Relaxed structures from a DFT study of the reaction Al-N + H2O → Al-OH + H-N of one molecule with one Al-N bond in amorphous Al3O3N

They can include metastable forms, forms that only their symmetry keeps from distorting, and reference structures, such as a clean host or a free molecule. Many lattices were held, and may come from another functional. Learned potentials proposed many of the starting structures, and made any amorphous part.

A cell of the film with the gas or its products, at a minimum along the reaction's path (48 Al, 2 H, 16 N and 49 O atoms), relaxed in r2SCAN+rVV10:
115
Lattice="10.8523 -0.1464 0.0521 -0.1467 10.4098 0.0056 0.0527 0.005 10.5906" pbc="T T T"
Al 7.624 1.55 0.077
Al 4.675 2.709 0.124
N 0.317 4.29 0.201
O 4.023 1.084 0.317
O 7.04 4.879 0.258
Al 2.37 0.358 0.415
O 9.138 2.34 0.485
H 6.293 5.446 0.532
O 5.566 9.607 0.65
N 0.799 1.209 0.791
Al 2.025 4.539 0.813
Al 3.141 7.514 0.839
N 4.828 6.575 0.85
Al 10.154 -0.133 1.039
H 7.589 4.569 1.053
Al 0.604 7.21 1.106
N 9.828 6.163 1.27
O 7.659 8.081 1.37
N 2.913 9.34 1.619
O 5.022 3.427 1.716
O 7.08 1.739 1.796
N 2.06 6.244 1.806
N -0.09 8.842 1.8
Al 6.124 7.399 1.916
Al 10.209 4.474 2.095
Al 4.817 5.167 2.13
Al 9.189 7.633 2.145
Al 4.652 9.884 2.227
Al 8.779 2.186 2.272
O 2.135 3.575 2.296
O 8.392 4.023 2.346
O 9.195 0.364 2.446
Al 1.098 2.178 2.421
O 6.424 5.843 2.678
O 10.382 2.713 2.774
Al 5.833 2.318 2.898
Al 1.447 9.461 2.867
O 5.483 8.518 3.13
O 5.166 0.748 3.434
O 1.484 0.806 3.391
Al 2.01 5.352 3.539
Al 7.431 4.781 3.643
O 0.222 5.006 3.607
O 3.85 5.188 3.574
O 8.599 8.058 3.801
Al 8.638 9.832 3.876
N 6.167 3.534 4.283
O 7.644 0.549 4.591
O 8.787 5.37 4.618
N 1.548 9.085 4.649
Al 4.471 4.105 4.832
Al 5.618 7.989 4.828
Al 0.853 0.461 5.039
O 8.652 2.894 4.968
Al 10.08 4.043 4.964
O 3.37 2.851 5.105
O 6.691 6.663 5.139
O 9.861 10.185 5.062
Al 5.878 0.449 5.262
Al 8.572 6.975 5.301
O 3.985 7.856 5.349
O 0.087 2.162 5.423
N 1.912 5.99 5.4
Al 9.156 1.28 5.53
Al 1.028 7.641 5.673
Al 3.007 9.303 5.808
Al 7.124 3.139 5.872
O 6.186 9.235 5.918
O 4.146 0.357 5.969
O 10.156 7.527 6.074
O 4.714 5.169 6.212
Al 3.48 6.474 6.378
O 6.354 1.682 6.493
Al 3.054 1.975 6.555
O 1.751 0.63 6.656
N 10.442 4.314 6.797
Al 6.336 5.88 6.766
Al 1.405 4.901 6.858
O 8.148 6.7 7.095
Al 0.032 2.629 7.208
N 7.258 4.327 7.221
N 2.078 8.353 7.207
O 9.11 1.442 7.259
O 1.822 3.207 7.284
Al 9.007 5.123 7.632
O 5.418 7.236 7.564
Al 6.464 8.794 7.703
O 8.216 9.224 7.747
Al 9.506 7.915 7.756
O 4.176 2.547 7.939
N 2.723 5.72 8.023
Al 1.392 9.893 8.015
Al 5.672 1.581 8.102
O 10.575 9.334 8.369
Al 9.413 0.174 8.485
Al 3.745 4.262 8.537
O 5.462 10.226 8.497
Al 2.397 7.377 8.72
O 10.865 1.607 8.841
O 10.043 6.511 8.76
O 5.364 5.066 9.024
Al 6.993 4.104 9.105
O 8.803 4.372 9.257
O 2.525 10.217 9.345
Al 5.291 6.848 9.444
O 6.702 7.951 9.435
O 3.914 8.054 9.606
N 6.342 2.393 9.654
Al 4.345 9.85 9.838
Al 9.967 5.386 10.139
N 8.684 -0.039 10.273
O 3.352 3.836 10.275
O 1.612 7.525 10.262
Al 10.83 2.4 10.388
Al 7.263 9.1 10.596

A cell of the film after the reaction (48 Al, 2 H, 16 N and 49 O atoms), relaxed in r2SCAN+rVV10:
115
Lattice="10.8523 -0.1464 0.0521 -0.1467 10.4098 0.0056 0.0527 0.005 10.5906" pbc="T T T"
Al 7.629 1.55 0.046
Al 4.702 2.668 0.176
N 0.328 4.294 0.182
H 4.924 5.945 0.237
O 4.021 1.047 0.251
Al 2.386 0.319 0.395
O 9.153 2.329 0.436
O 6.539 4.71 0.442
O 5.579 9.597 0.627
N 0.831 1.185 0.776
Al 2.034 4.555 0.825
Al 3.09 7.51 0.895
H 7.316 4.49 0.996
N 4.74 6.571 1.034
Al 10.027 10.259 1.02
Al 0.592 7.199 1.116
N 9.834 6.146 1.333
O 7.684 8.046 1.343
N 2.932 9.325 1.626
O 7.109 1.702 1.776
O 4.914 3.209 1.844
N 2.016 6.242 1.826
N -0.073 8.839 1.791
Al 6.212 7.293 1.94
Al 10.23 4.438 2.136
Al 5.069 4.981 2.103
Al 8.814 2.154 2.224
Al 9.205 7.638 2.168
Al 4.689 9.819 2.221
O 2.131 3.584 2.296
O 9.206 0.334 2.414
Al 1.139 2.159 2.403
O 8.452 3.949 2.394
O 10.418 2.649 2.73
O 6.539 5.805 2.76
Al 5.894 2.223 2.941
Al 1.458 9.462 2.867
O 5.516 8.448 3.087
O 1.528 0.808 3.392
O 5.208 0.66 3.454
O 3.928 5.147 3.483
Al 2.061 5.29 3.51
O 0.256 4.934 3.644
Al 7.533 4.697 3.683
O 8.624 8.092 3.81
Al 8.654 9.865 3.879
N 6.204 3.491 4.302
O 7.678 0.625 4.567
O 8.844 5.395 4.644
N 1.557 9.098 4.648
Al 4.5 4.106 4.79
Al 5.639 7.988 4.805
Al 0.875 0.488 5.034
Al 10.114 4.073 5.04
O 3.381 2.874 5.105
O 8.67 2.961 5.052
O 6.752 6.709 5.138
O 9.883 10.232 5.053
Al 5.889 0.473 5.254
Al 8.607 6.996 5.309
O 3.998 7.871 5.314
O 0.113 2.212 5.429
N 1.917 5.976 5.377
Al 9.183 1.328 5.528
Al 1.049 7.643 5.654
Al 3.026 9.312 5.792
Al 7.128 3.147 5.937
O 6.226 9.271 5.851
O 4.155 0.374 5.973
O 4.745 5.213 6.147
O 10.187 7.544 6.081
Al 3.474 6.47 6.32
O 6.378 1.667 6.515
Al 3.066 1.994 6.55
O 1.756 0.653 6.658
Al 6.377 5.883 6.706
N 10.433 4.329 6.894
Al 1.402 4.923 6.876
O 8.184 6.697 7.11
Al 0.055 2.635 7.231
N 2.103 8.352 7.191
O 9.151 1.455 7.264
O 1.845 3.231 7.306
N 7.221 4.334 7.296
O 5.491 7.319 7.422
Al 6.527 8.879 7.624
Al 8.959 5.124 7.716
O 8.268 9.244 7.694
Al 9.541 7.907 7.768
O 4.181 2.57 7.929
N 2.732 5.738 8
Al 1.41 9.889 7.996
Al 5.666 1.594 8.109
O 10.604 9.329 8.382
Al 9.45 0.178 8.48
Al 3.699 4.257 8.548
O 5.471 10.221 8.465
Al 2.398 7.381 8.72
O 0.051 1.742 8.796
O 10.073 6.531 8.809
O 5.282 5.188 8.986
Al 5.343 6.957 9.144
Al 6.87 4.186 9.261
O 2.542 10.147 9.334
O 8.631 4.559 9.412
O 6.735 7.982 9.382
O 3.96 8.001 9.603
N 6.322 2.379 9.654
Al 4.37 9.839 9.823
Al 9.949 5.415 10.201
N 8.695 -0.052 10.251
O 3.412 3.864 10.314
O 1.635 7.525 10.278
Al 10.863 2.394 10.393
Al 7.275 9.092 10.595

A cell of the film after the reaction (48 Al, 2 H, 16 N and 49 O atoms), relaxed in r2SCAN+rVV10:
115
Lattice="10.7766 0.1565 -0.1228 0.1554 10.5228 -0.1041 -0.1265 -0.1055 10.3936" pbc="T T T"
N 5.049 4.065 -0.09
O 0.764 7.38 -0.04
Al 1.269 9.226 -0.009
O 10.652 2.177 0.246
N 9.944 4.897 0.499
O 1.897 0.271 0.559
Al 3.452 4.577 0.74
N 5.972 1.543 0.803
Al 10.37 6.651 0.787
N 2.216 3.17 0.914
Al 7.728 0.87 0.996
Al 0.501 3.597 1.03
O 8.997 7.697 1.055
Al 7.283 8.31 1.064
O 10.431 10.139 1.147
O 4.857 9.265 1.194
O 7.389 4.337 1.268
Al 5.853 3.384 1.539
N 3.18 6.327 1.501
Al 4.668 7.44 1.684
Al 10.429 1.29 1.807
O 1.931 8.741 1.849
O 8.743 2.006 1.925
Al 8.984 3.907 1.936
Al 5.112 0.384 2.007
N 7.784 9.869 2
Al 9.491 9.063 2.089
N 6.456 7.032 2.177
O 4.282 3.8 2.336
Al 2.384 10.372 2.255
O 3.556 1.073 2.389
O 0.372 6.413 2.49
Al 2.942 2.725 2.617
O 10.639 3.473 2.601
Al 1.96 7.166 2.605
Al 7.124 5.418 2.695
O 0.924 0.865 3.101
O 8.803 5.333 3.227
O 6.549 3.771 3.327
O 4.471 8.067 3.462
O 5.877 0.773 3.681
O 9.735 8.261 3.654
Al 7.441 10.25 3.734
Al 10.045 6.474 3.827
Al 6.092 7.626 3.894
H 5.969 3.563 4.079
O 2.855 10.081 4.16
N 2.166 2.887 4.312
Al 0.421 3.563 4.407
O 2.113 7.393 4.365
H 5.701 5.217 4.492
O 8.791 0.109 4.704
Al 1.84 1.003 4.736
O 0.489 5.301 4.811
Al 3.416 8.559 4.778
N 6.101 6.061 4.894
N 7.069 8.81 4.861
Al 9.001 8.827 5.185
Al 5.693 1.384 5.346
Al 1.899 6.11 5.549
O 3.46 5.252 5.627
O 5.011 2.991 5.724
N 10.175 3.029 5.727
O 9.128 6.885 5.658
Al 9.056 1.469 5.816
Al 3.225 3.435 5.808
O 0.553 0.7 5.922
O 7.291 1.975 5.931
Al 7.534 6.17 6.044
O 4.927 0.098 6.244
O 2.783 1.685 6.431
Al 4.834 6.167 6.375
N 4.215 7.956 6.402
Al 6.004 9.024 6.495
O 10.2 8.992 6.525
O 7.719 4.518 6.591
Al 1.029 2.276 6.872
Al 6.367 3.304 6.996
O 1.814 3.895 7.004
Al 9.386 4.068 6.964
N 1.427 6.841 7.183
Al 10.278 7.19 7.24
O 6.655 7.268 7.158
O 2.344 9.835 7.25
Al 0.581 10.179 7.253
O 9.447 0.781 7.447
O 7.45 9.797 7.395
Al 3.609 0.475 7.556
O 5.347 4.904 7.619
Al 2.74 8.147 7.654
N 10.17 5.407 7.949
Al 1.281 5.18 8.107
Al 9.138 9.675 8.167
O 6.062 1.998 8.312
O 9.091 7.885 8.437
O 0.749 1.746 8.541
O 8.908 3.198 8.543
O 4.95 10.047 8.523
Al 7.421 7.498 8.76
Al 6.527 0.079 8.887
Al 9.719 1.671 9.04
O 0.092 9.727 8.973
O 3.396 1.609 9.065
Al 8.957 4.829 9.308
O 7.42 5.768 9.296
Al 5.625 5.342 9.371
O 2.315 5.18 9.526
N 2.871 8.359 9.469
O 8.229 0.568 9.673
Al 4.936 2.266 9.651
Al 4.74 8.713 9.763
N 6.716 8.815 9.794
Al 1.874 1.65 10.023
O 4.954 6.849 10.047
Al 2.393 6.796 10.23

A cell of the film after the reaction (48 Al, 2 H, 16 N and 49 O atoms), relaxed in r2SCAN+rVV10:
115
Lattice="10.8304 -0.0225 -0.1457 -0.0193 10.6242 0.0151 -0.1452 0.0149 10.4436" pbc="T T T"
Al 6.58 0.977 0.046
O 9.346 3.333 0.112
Al 8.215 7.108 0.074
Al 2.065 9.064 0.156
O 3.609 8.143 0.281
Al 8.987 10.3 0.274
O 5.225 10.505 0.395
Al 0.486 5.906 0.507
O 9.234 8.541 0.531
O 7.418 5.412 0.596
O 6.665 2.66 0.741
O 0.998 7.545 0.72
Al 5.835 6.15 0.813
N 6.556 7.862 0.843
O 3.974 2.683 0.872
Al 1.023 1.242 1.104
O 7.989 0.627 1.388
Al 3.892 0.793 1.439
N 4.236 5.644 1.517
Al 10.664 8.545 1.65
O 1.29 9.68 1.699
Al 9.865 3.611 1.839
O 0.103 5.09 2.04
Al 3.861 3.941 2.11
O 2.384 1.373 2.33
O 0.145 2.313 2.439
O 5.243 1.23 2.594
Al 6.534 2.545 2.582
O 3.868 9.788 2.551
Al 6.783 8.095 2.662
O 9.823 9.821 2.702
N 8.436 3.665 3.038
O 10.674 7.375 3.002
Al 8.331 0.231 3.064
O 2.383 4.078 3.073
Al 4.018 6.501 3.135
Al 2.348 9.121 3.059
O 5.288 3.696 3.231
O 7.982 6.85 3.153
Al 1.039 6.008 3.306
N 2.427 7.308 3.411
Al 1.664 2.526 3.455
O 5.447 7.412 3.566
N 6.948 9.674 3.562
Al 5.159 10.377 3.608
Al 7.984 5.197 3.949
O 7.242 1.621 3.965
Al 9.389 7.315 4.144
O 9.55 0.914 4.404
O 1.491 9.902 4.409
Al 10.531 10.069 4.387
Al 9.017 2.61 4.544
Al 5.089 4.227 4.939
N 4.047 5.708 4.873
O 9.329 5.769 4.977
O 6.611 5.245 5.054
O 1.074 5.738 5.096
Al 2.566 6.7 5.233
N 9.267 8.807 5.158
O 2.067 2.112 5.25
O 10.485 3.348 5.329
Al 5.598 6.74 5.332
Al 7.529 9.389 5.282
N 4.334 10.477 5.325
Al 6.601 1.721 5.636
Al 3.669 1.483 5.92
O 7.892 2.902 5.927
O 6.289 8.303 5.926
Al 2.365 9.814 6.049
N 5.05 2.737 6.146
Al 10.64 5.126 6.129
N 7.03 0.137 6.487
N 2.719 8.039 6.497
Al 0.848 2.629 6.553
Al 10.069 8.682 6.748
Al 5.443 9.716 6.71
O 0.599 9.879 6.659
O 5.238 6.425 7.114
O 2.998 0.579 7.343
N 10.643 7.012 7.26
Al 8.132 3.495 7.519
O 1.143 4.13 7.479
O 9.353 4.716 7.496
Al 4.038 7.552 7.786
O 0.29 1.605 7.882
Al 1.461 7.673 7.893
O 9.396 9.801 7.93
Al 8.089 0.34 7.958
Al 5.111 3.047 8.105
Al 9.362 6.26 8.314
O 8.644 2.017 8.354
Al 6.248 5.874 8.408
N 4.783 9.171 8.406
N 6.692 4.066 8.54
Al 0.217 10.531 8.489
O 2.728 6.757 8.669
O 7.705 6.881 8.684
O 3.591 3.538 8.797
Al 3.995 0.235 8.883
O 5.363 1.457 8.868
O 1.2 9.085 8.964
Al 1.905 3.869 9.098
Al 10.186 2.195 9.377
O 5.011 6.261 9.617
O 7.486 10.536 9.554
H 2.106 1.012 9.819
O 9.627 6.114 10.033
N 10.427 0.504 10.157
O 0.986 2.723 10.16
N 2.695 0.296 10.269
Al 7.484 3.839 10.3
O 1.798 5.199 10.294
Al 3.241 6.351 10.344
Al 5.115 8.823 10.313
H 3.846 2.977 10.363

A cell of the film after the reaction (48 Al, 2 H, 16 N and 49 O atoms), relaxed in r2SCAN+rVV10:
115
Lattice="10.8304 -0.0225 -0.1457 -0.0193 10.6242 0.0151 -0.1452 0.0149 10.4436" pbc="T T T"
Al 6.652 0.913 -0.05
O 9.39 3.228 0.044
Al 2.242 9.018 0.035
Al 8.345 6.934 0.081
Al 9.07 10.155 0.069
Al 5.429 8.75 0.331
Al 1.344 1.109 0.438
Al 0.631 5.753 0.374
O 9.361 8.42 0.432
O 7.563 5.253 0.548
O 3.778 8.117 0.457
O 6.805 2.585 0.641
O 1.159 7.387 0.6
O 5.437 10.483 0.697
Al 5.949 5.924 0.848
N 6.708 7.62 1.024
O 8.13 0.476 1.233
Al 3.808 0.773 1.302
N 4.317 5.594 1.607
O 1.437 9.525 1.581
O 4.572 2.326 1.735
Al -0.006 8.405 1.708
Al 9.759 3.635 1.784
O 0.154 4.984 1.898
O 2.129 1.512 1.984
Al 3.988 3.911 2.26
Al 6.508 2.747 2.452
O 9.983 9.639 2.649
O 3.919 10.1 2.602
Al 6.892 7.889 2.802
Al 8.474 10.566 2.844
O 10.683 2.551 2.857
O 2.369 4.173 2.946
O 10.723 7.18 2.902
N 8.273 3.537 2.994
Al 2.442 9.156 3.001
Al 1.187 5.863 3.203
Al 4.082 6.492 3.193
Al 1.592 2.599 3.256
O 8.008 6.628 3.305
O 5.451 3.901 3.382
N 2.496 7.338 3.395
N 7.05 9.576 3.493
Al 5.343 10.437 3.616
O 6.316 1.409 3.667
O 5.459 7.453 3.683
Al 7.948 4.995 4.136
Al 9.514 7.074 4.137
O 9.316 0.737 4.28
Al 9.419 2.548 4.272
O 1.516 9.943 4.308
Al 10.547 9.963 4.372
O 2.173 2.235 4.923
N 4.059 5.737 4.942
O 9.444 5.511 4.97
O 1.136 5.692 5.03
Al 5.144 4.314 5.085
N 9.305 8.624 5.096
Al 2.569 6.746 5.229
Al 7.625 9.378 5.242
N 4.278 10.578 5.17
O 6.656 5.317 5.319
Al 6.605 1.779 5.409
O 10.62 3.154 5.431
Al 5.582 6.811 5.447
O 7.972 2.887 5.589
Al 3.673 1.611 5.651
Al 2.346 9.874 5.945
O 6.277 8.425 5.967
N 5.102 2.742 6.128
Al -0.021 4.92 6.236
N 7.07 0.225 6.308
Al 1.114 2.412 6.518
N 2.733 8.107 6.471
O 0.536 9.872 6.506
Al 5.411 9.958 6.452
Al 10.105 8.565 6.695
O 2.619 0.98 6.995
O 5.192 6.555 7.193
Al 8.172 3.449 7.259
O 1.353 4.025 7.36
N -0.082 6.969 7.409
O 9.483 4.574 7.463
Al 8.079 0.325 7.826
O 0.2 1.566 7.796
Al 4.155 7.901 7.831
O 9.36 9.73 7.801
Al 1.553 7.662 7.891
N 4.367 9.837 7.942
Al 5.229 2.971 8.076
O 8.571 1.997 8.233
Al 9.446 6.139 8.251
N 6.765 4.044 8.366
Al 6.216 5.862 8.415
Al 0.182 10.497 8.371
H 5.108 9.908 8.637
Al 3.616 0.862 8.653
O 3.53 2.9 8.653
O 7.789 6.761 8.671
H 6.495 8.342 8.741
O 2.92 7.036 8.791
O 5.469 1.423 8.906
O 1.222 9.111 8.885
Al 2.013 3.729 8.99
O 5.622 8.135 9.109
Al 10.148 2.17 9.232
O 7.492 10.402 9.413
O 5.025 5.693 9.719
N 10.437 0.455 9.973
O 0.95 2.729 9.999
O 9.743 5.976 9.959
Al 7.564 3.74 10.107
O 1.995 5.104 10.121
N 2.731 0.31 10.185
Al 3.383 6.297 10.375

A cell of the film with the gas or its products, at a minimum along the reaction's path (48 Al, 2 H, 16 N and 49 O atoms), relaxed in r2SCAN+rVV10:
115
Lattice="10.8304 -0.0225 -0.1457 -0.0193 10.6242 0.0151 -0.1452 0.0149 10.4436" pbc="T T T"
Al 6.632 0.98 -0.017
Al 5.321 8.903 -0.04
O 9.405 3.289 0.091
Al 2.185 9.043 0.096
Al 9.08 10.272 0.12
Al 8.254 7.064 0.17
Al 1.404 1.171 0.437
Al 0.507 5.877 0.412
O 3.724 8.141 0.376
O 9.3 8.537 0.527
O 1.067 7.512 0.578
O 6.776 2.641 0.666
O 7.459 5.334 0.679
O 5.406 10.545 0.694
Al 5.874 6.098 0.837
N 6.572 7.826 0.88
O 8.147 0.595 1.288
Al 3.835 0.773 1.384
N 4.274 5.608 1.581
Al -0.018 8.536 1.723
O 1.469 9.571 1.664
O 4.581 2.338 1.79
Al 9.791 3.646 1.84
O 0.122 5.048 1.949
O 2.128 1.55 2.036
Al 3.961 3.923 2.27
Al 6.455 2.766 2.492
Al 6.779 8.074 2.676
O 10.042 9.796 2.668
O 3.939 10.169 2.744
Al 8.525 0.038 2.869
O 10.725 7.274 2.861
O 10.693 2.594 2.959
N 8.264 3.594 3.013
O 2.382 4.144 3.06
O 7.955 6.789 3.138
Al 2.464 9.19 3.065
Al 1.138 5.927 3.234
Al 4.058 6.505 3.179
Al 1.605 2.577 3.378
O 5.427 3.962 3.386
N 2.482 7.359 3.409
N 7.051 9.676 3.498
O 5.427 7.511 3.635
O 6.26 1.473 3.773
Al 5.34 10.475 3.783
Al 7.896 5.141 3.982
Al 9.445 7.28 3.989
O 9.31 0.828 4.349
Al 9.34 2.644 4.345
O 1.581 9.994 4.381
Al 10.603 10.071 4.421
O 9.33 5.757 4.936
O 1.082 5.768 5.048
N 4.056 5.773 4.951
N 9.352 8.775 5.021
Al 5.13 4.324 5.101
O 2.121 2.161 5.169
O 6.65 5.374 5.227
Al 2.554 6.759 5.236
Al 7.659 9.497 5.222
O 10.511 3.394 5.447
Al 5.57 6.844 5.383
N 4.389 10.5 5.42
Al 6.553 1.778 5.525
O 7.919 2.891 5.664
Al 3.684 1.533 5.912
O 6.379 8.402 5.934
H 8.58 6.509 5.958
Al 2.388 9.84 6.037
N 5.065 2.776 6.198
Al -0.086 5.165 6.345
N 7.086 0.221 6.407
Al 0.945 2.66 6.529
N 2.751 8.08 6.509
O 0.555 9.841 6.539
H 7.455 7.525 6.724
Al 10.019 8.514 6.679
O 8.362 7.118 6.761
Al 5.529 9.809 6.776
O 5.292 6.574 7.18
O 2.903 0.638 7.285
Al 8.149 3.492 7.316
O 1.24 4.17 7.436
N -0.063 6.95 7.435
O 9.362 4.715 7.476
O 0.283 1.591 7.747
Al 4.058 7.666 7.822
O 9.394 9.733 7.827
Al 8.159 0.363 7.867
Al 1.509 7.671 7.911
Al 5.154 3.023 8.15
O 8.665 2.047 8.226
Al 9.252 6.309 8.256
Al 0.238 10.509 8.33
N 6.749 4.045 8.463
Al 6.214 5.837 8.461
N 4.8 9.275 8.463
O 3.647 3.558 8.743
O 2.801 6.854 8.74
Al 3.853 0.319 8.816
O 5.337 1.41 8.897
O 7.591 6.84 8.924
O 1.286 9.14 8.892
Al 2.008 3.913 9.04
Al 10.195 2.217 9.25
O 7.528 10.549 9.459
O 4.999 6.103 9.682
N 10.487 0.496 9.969
O 1.005 2.762 9.975
O 9.63 6.097 9.983
Al 7.565 3.841 10.216
N 2.762 0.276 10.28
O 1.866 5.182 10.279
Al 3.292 6.336 10.394

A cell of the film with the gas or its products, at a minimum along the reaction's path (48 Al, 2 H, 16 N and 49 O atoms), relaxed in r2SCAN+rVV10:
115
Lattice="10.8304 -0.0225 -0.1457 -0.0193 10.6242 0.0151 -0.1452 0.0149 10.4436" pbc="T T T"
Al 5.246 8.859 -0.052
Al 2.059 9.011 0.041
O 9.392 3.285 0.077
Al 8.22 7.009 0.113
Al 9.12 10.304 0.152
Al 0.487 5.822 0.402
O 3.635 8.154 0.402
Al 1.395 1.202 0.453
O 1.016 7.488 0.514
O 6.844 2.488 0.604
O 7.388 5.252 0.637
O 5.414 10.526 0.608
O 9.256 8.552 0.666
Al 5.84 6.062 0.782
N 6.543 7.796 0.82
Al 3.837 0.75 1.331
O 8.524 0.555 1.5
N 4.25 5.597 1.541
Al 10.788 8.346 1.626
O 4.58 2.326 1.654
O 1.323 9.544 1.66
Al 9.786 3.566 1.832
O 0.163 4.91 1.888
O 2.153 1.507 2.04
Al 3.982 3.899 2.206
Al 6.513 2.696 2.441
Al 6.802 8.027 2.633
O 3.983 10.105 2.639
O 10.755 7.052 2.82
O 10.712 2.545 2.98
N 8.265 3.534 2.994
O 2.4 4.109 3.008
O 7.999 6.775 3.037
Al 2.486 9.157 2.96
Al 8.589 10.483 3.044
Al 4.064 6.499 3.134
Al 1.16 5.761 3.216
O 9.955 9.273 3.193
O 5.442 3.889 3.304
Al 1.623 2.556 3.365
N 2.479 7.347 3.375
O 5.456 7.463 3.59
N 7.053 9.602 3.552
O 6.238 1.413 3.723
Al 5.334 10.424 3.741
Al 7.963 5.146 3.932
Al 9.468 7.304 3.953
O 1.769 10.164 4.241
Al 9.338 2.599 4.348
O 9.464 0.745 4.395
Al 0.029 10.216 4.609
O 9.423 5.694 4.767
N 4.068 5.719 4.86
Al 5.151 4.286 5.006
O 1.152 5.642 5.016
O 2.095 2.215 5.165
O 6.676 5.335 5.168
Al 2.567 6.691 5.185
Al 7.439 9.366 5.336
Al 5.561 6.784 5.372
N 4.361 10.493 5.359
Al 6.492 1.725 5.482
O 10.438 3.381 5.486
N 8.872 8.252 5.463
O 7.882 2.802 5.634
Al 3.626 1.509 5.859
H 8.434 7.431 5.906
Al 2.492 9.753 5.9
O 6.128 8.376 5.988
N 5.015 2.744 6.115
Al 10.647 5.235 6.111
O 0.573 9.595 6.193
N 6.995 0.2 6.445
N 2.806 8.018 6.447
Al 0.957 2.793 6.518
Al 5.418 9.812 6.8
Al 10.023 8.644 6.861
O 5.196 6.405 7.133
O 2.86 0.512 7.204
Al 8.108 3.577 7.224
O 9.194 4.904 7.349
N -0.058 6.932 7.301
O 9.618 10.342 7.398
O 1.157 4.276 7.464
Al 8.206 0.566 7.775
O 0.523 1.713 7.803
Al 1.499 7.648 7.792
Al 4.065 7.588 7.794
Al 5.072 2.987 8.033
O 8.756 2.212 8.17
Al 9.307 6.418 8.278
Al 0.337 0.068 8.374
N 6.665 3.927 8.421
Al 6.121 5.704 8.41
O 9.067 8.252 8.365
H 8.142 8.523 8.433
N 4.741 9.226 8.475
O 3.571 3.498 8.643
O 2.749 6.915 8.743
Al 3.739 0.231 8.761
O 5.212 1.351 8.767
O 7.512 6.622 8.838
O 1.199 9.162 8.758
Al 1.963 3.922 9.016
Al 10.21 2.294 9.272
O 7.644 0.066 9.41
O 4.93 6.101 9.637
N 10.503 0.541 9.949
O 9.599 6.071 10.007
O 1 2.814 10.059
Al 6.321 1.008 10.174
Al 7.546 3.777 10.159
N 2.694 0.235 10.255
O 1.865 5.189 10.252
Al 3.244 6.354 10.383

A cell of the film after the reaction (48 Al, 2 H, 16 N and 49 O atoms), relaxed in r2SCAN+rVV10:
115
Lattice="10.8304 -0.0225 -0.1457 -0.0193 10.6242 0.0151 -0.1452 0.0149 10.4436" pbc="T T T"
Al 6.597 0.97 0.016
Al 5.292 8.883 -0.033
O 9.379 3.253 0.109
Al 8.251 7.074 0.056
Al 2.185 9.013 0.132
Al 9.066 10.298 0.225
Al 0.519 5.832 0.443
O 3.718 8.102 0.417
O 9.296 8.517 0.418
Al 1.387 1.183 0.501
O 7.46 5.366 0.545
O 1.073 7.474 0.53
O 6.75 2.647 0.673
O 5.375 10.515 0.707
Al 5.875 6.093 0.818
N 6.602 7.822 0.852
O 8.015 0.561 1.373
Al 3.826 0.722 1.439
N 4.284 5.549 1.546
Al 10.784 8.445 1.491
O 1.441 9.505 1.703
O 4.585 2.276 1.826
Al 9.779 3.58 1.857
O 0.169 4.911 1.928
O 2.126 1.511 2.113
Al 3.975 3.874 2.267
Al 6.466 2.709 2.51
O 9.942 9.811 2.501
O 10.685 7.121 2.668
Al 6.812 7.987 2.675
O 3.966 10.071 2.758
Al 8.402 -0.007 2.951
O 10.684 2.533 2.996
N 8.242 3.537 3.023
O 2.395 4.128 3.066
O 7.968 6.717 3.149
Al 2.468 9.14 3.077
Al 1.158 5.842 3.202
Al 4.037 6.442 3.155
Al 1.6 2.574 3.424
O 5.423 3.894 3.409
N 2.463 7.317 3.408
O 5.455 7.369 3.564
N 7.083 9.516 3.66
O 6.307 1.364 3.773
Al 9.513 7.083 3.932
Al 5.308 10.402 3.857
Al 7.886 5.083 4.038
Al 10.665 10.159 4.128
O 9.324 0.748 4.351
Al 9.317 2.587 4.363
O 1.611 10.062 4.353
N 10.118 8.541 4.825
O 9.376 5.607 4.863
N 4.023 5.723 4.936
H 0.261 8.216 4.942
O 1.065 5.75 5.027
Al 5.124 4.299 5.113
O 2.08 2.211 5.22
Al 2.544 6.73 5.239
O 6.63 5.342 5.26
Al 5.51 6.799 5.385
N 4.267 10.62 5.414
Al 6.503 1.723 5.545
O 10.469 3.33 5.479
Al 7.312 9.278 5.462
O 7.892 2.813 5.665
O 5.779 8.495 5.864
Al 3.626 1.617 5.966
Al 2.371 9.884 6.049
Al 10.671 5.13 6.13
N 5.062 2.78 6.223
O 8.236 8.075 6.374
N 6.963 0.172 6.488
N 2.723 8.085 6.484
Al 0.908 2.667 6.586
Al 10.016 8.621 6.652
O 0.666 9.881 6.688
Al 5.292 9.914 6.838
O 5.268 6.509 7.175
H 7.751 7.816 7.194
Al 8.127 3.471 7.298
N 10.698 6.983 7.278
O 2.926 0.709 7.366
O 9.317 4.723 7.423
O 1.192 4.195 7.459
O 0.302 1.63 7.844
Al 4.051 7.653 7.785
O 9.437 9.866 7.806
Al 8.125 0.371 7.899
Al 1.474 7.722 7.907
O 8.655 2.054 8.234
Al 5.141 3.021 8.17
Al 9.397 6.229 8.291
Al 6.243 5.819 8.419
Al 0.268 10.531 8.39
N 6.743 4.027 8.459
N 4.715 9.28 8.515
O 3.631 3.566 8.742
O 2.78 6.862 8.713
O 7.712 6.858 8.667
Al 3.815 0.344 8.902
O 5.313 1.415 8.944
Al 1.986 3.901 9.049
O 1.278 9.137 8.967
Al 10.189 2.205 9.285
O 7.537 10.572 9.512
O 5.035 6.159 9.65
O 0.999 2.774 10.04
O 9.634 6.041 10.008
N 10.471 0.513 10.053
Al 7.553 3.81 10.198
O 1.878 5.174 10.275
N 2.728 0.266 10.353
Al 3.295 6.321 10.354
